Relaxed structures: Y2O3

In Y2O3, a fraction x of the Y atoms was replaced by La. Every composition used one cell of 20 atoms with 8 of these sites, and the atoms and the lattice relaxed.

La3Y5O12 (Pm), relaxed in PBEsol (Quantum ESPRESSO):
{"group": "Pm", "cell": {"a": 6.079, "b": 3.389, "c": 13.247, "beta": 90.54}, "sites": [["La", "1a", 0.3202, 0, 0.6966], ["La", "1a", 0.7388, 0, 0.0476], ["La", "1b", 0.688, 0.5, 0.3063], ["O", "1a", 0.1504, 0, 0.0569], ["O", "1a", 0.3577, 0, 0.2822], ["O", "1a", 0.4644, 0, 0.8884], ["O", "1a", 0.6354, 0, 0.4424], ["O", "1a", 0.8973, 0, 0.219], ["O", "1a", 0.9569, 0, 0.6137], ["O", "1b", 0.0248, 0.5, 0.4065], ["O", "1b", 0.1183, 0.5, 0.7832], ["O", "1b", 0.3634, 0.5, 0.5582], ["O", "1b", 0.5174, 0.5, 0.1145], ["O", "1b", 0.6398, 0.5, 0.7194], ["O", "1b", 0.8616, 0.5, 0.9301], ["Y", "1a", 0.2427, 0, 0.4473], ["Y", "1a", 0.819, 0, 0.7978], ["Y", "1b", 0.1925, 0.5, 0.1924], ["Y", "1b", 0.2509, 0.5, 0.9439], ["Y", "1b", 0.7606, 0.5, 0.5537]]}

La3Y5O12 (Pm), relaxed in r2SCAN (VASP):
{"group": "Pm", "cell": {"a": 6.123, "b": 3.407, "c": 13.363, "beta": 90.48}, "sites": [["La", "1a", 0.3184, 0, 0.6962], ["La", "1a", 0.7387, 0, 0.0481], ["La", "1b", 0.6898, 0.5, 0.307], ["O", "1a", 0.1498, 0, 0.0568], ["O", "1a", 0.3579, 0, 0.2822], ["O", "1a", 0.4637, 0, 0.8887], ["O", "1a", 0.6355, 0, 0.4426], ["O", "1a", 0.897, 0, 0.2191], ["O", "1a", 0.9582, 0, 0.6122], ["O", "1b", 0.0251, 0.5, 0.4068], ["O", "1b", 0.1182, 0.5, 0.7833], ["O", "1b", 0.3637, 0.5, 0.5581], ["O", "1b", 0.517, 0.5, 0.1133], ["O", "1b", 0.64, 0.5, 0.7193], ["O", "1b", 0.8611, 0.5, 0.9303], ["Y", "1a", 0.2423, 0, 0.4476], ["Y", "1a", 0.8167, 0, 0.7987], ["Y", "1b", 0.1944, 0.5, 0.1921], ["Y", "1b", 0.2512, 0.5, 0.9439], ["Y", "1b", 0.7612, 0.5, 0.5537]]}

LaYO3 (Pmn21), relaxed in HSE06 (VASP):
{"group": "Pmn2_1", "cell": {"a": 3.44, "b": 6.134, "c": 13.522}, "sites": [["La", "2a", 0, 0.0091, 0.0529], ["La", "2a", 0, 0.4479, 0.697], ["O", "2a", 0, 0.1005, 0.4319], ["O", "2a", 0, 0.2984, 0.8883], ["O", "2a", 0, 0.3603, 0.2847], ["O", "2a", 0, 0.5992, 0.0525], ["O", "2a", 0, 0.8008, 0.6274], ["O", "2a", 0, 0.8678, 0.2244], ["Y", "2a", 0, 0.4895, 0.4382], ["Y", "2a", 0, 0.9552, 0.8028]]}

LaYO3 (Pmn21), relaxed in PBEsol (Quantum ESPRESSO):
{"group": "Pmn2_1", "cell": {"a": 3.432, "b": 6.102, "c": 13.406}, "sites": [["La", "2a", 0, 0.0116, 0.0515], ["La", "2a", 0, 0.4412, 0.6974], ["O", "2a", 0, 0.1026, 0.4317], ["O", "2a", 0, 0.2946, 0.8886], ["O", "2a", 0, 0.3624, 0.2847], ["O", "2a", 0, 0.5994, 0.0531], ["O", "2a", 0, 0.7978, 0.6282], ["O", "2a", 0, 0.8715, 0.2243], ["Y", "2a", 0, 0.4914, 0.4393], ["Y", "2a", 0, 0.9473, 0.8013]]}

LaYO3 (Pmn21), relaxed in r2SCAN (VASP):
{"group": "Pmn2_1", "cell": {"a": 3.448, "b": 6.149, "c": 13.522}, "sites": [["La", "2a", 0, 0.0121, 0.0517], ["La", "2a", 0, 0.4428, 0.6972], ["O", "2a", 0, 0.1025, 0.4316], ["O", "2a", 0, 0.2947, 0.8893], ["O", "2a", 0, 0.3628, 0.2848], ["O", "2a", 0, 0.6003, 0.0529], ["O", "2a", 0, 0.7955, 0.6262], ["O", "2a", 0, 0.872, 0.2244], ["Y", "2a", 0, 0.4916, 0.4396], ["Y", "2a", 0, 0.9494, 0.8023]]}

La7YO12 (Pm), relaxed in PBEsol (Quantum ESPRESSO):
{"group": "Pm", "cell": {"a": 6.203, "b": 3.547, "c": 13.755, "beta": 90.66}, "sites": [["La", "1a", 0.2511, 0, 0.4362], ["La", "1a", 0.2947, 0, 0.6977], ["La", "1a", 0.7471, 0, 0.0584], ["La", "1a", 0.7988, 0, 0.8061], ["La", "1b", 0.2535, 0.5, 0.9498], ["La", "1b", 0.704, 0.5, 0.2988], ["La", "1b", 0.7452, 0.5, 0.5585], ["O", "1a", 0.1532, 0, 0.0674], ["O", "1a", 0.3798, 0, 0.2731], ["O", "1a", 0.4578, 0, 0.8865], ["O", "1a", 0.6537, 0, 0.437], ["O", "1a", 0.8907, 0, 0.2184], ["O", "1a", 0.9453, 0, 0.6229], ["O", "1b", 0.0621, 0.5, 0.3663], ["O", "1b", 0.1132, 0.5, 0.783], ["O", "1b", 0.3453, 0.5, 0.5574], ["O", "1b", 0.5364, 0.5, 0.1211], ["O", "1b", 0.6078, 0.5, 0.7204], ["O", "1b", 0.853, 0.5, 0.9427], ["Y", "1b", 0.2074, 0.5, 0.1982]]}

La2O3 (Pnma), relaxed in HSE06 (VASP):
{"group": "Pnma", "cell": {"a": 6.287, "b": 3.588, "c": 13.987}, "sites": [["La", "4c", 0.2121, 0.25, 0.8042], ["La", "4c", 0.2462, 0.25, 0.0596], ["O", "4c", 0.0559, 0.25, 0.6215], ["O", "4c", 0.1081, 0.25, 0.2199], ["O", "4c", 0.1528, 0.75, 0.9405]]}

La2O3 (Pnma), relaxed in PBEsol (Quantum ESPRESSO):
{"group": "Pnma", "cell": {"a": 6.244, "b": 3.58, "c": 13.82}, "sites": [["La", "4c", 0.2015, 0.25, 0.8033], ["La", "4c", 0.2487, 0.75, 0.557], ["O", "4c", 0.0472, 0.25, 0.6196], ["O", "4c", 0.1154, 0.25, 0.2197], ["O", "4c", 0.1493, 0.75, 0.9399]]}
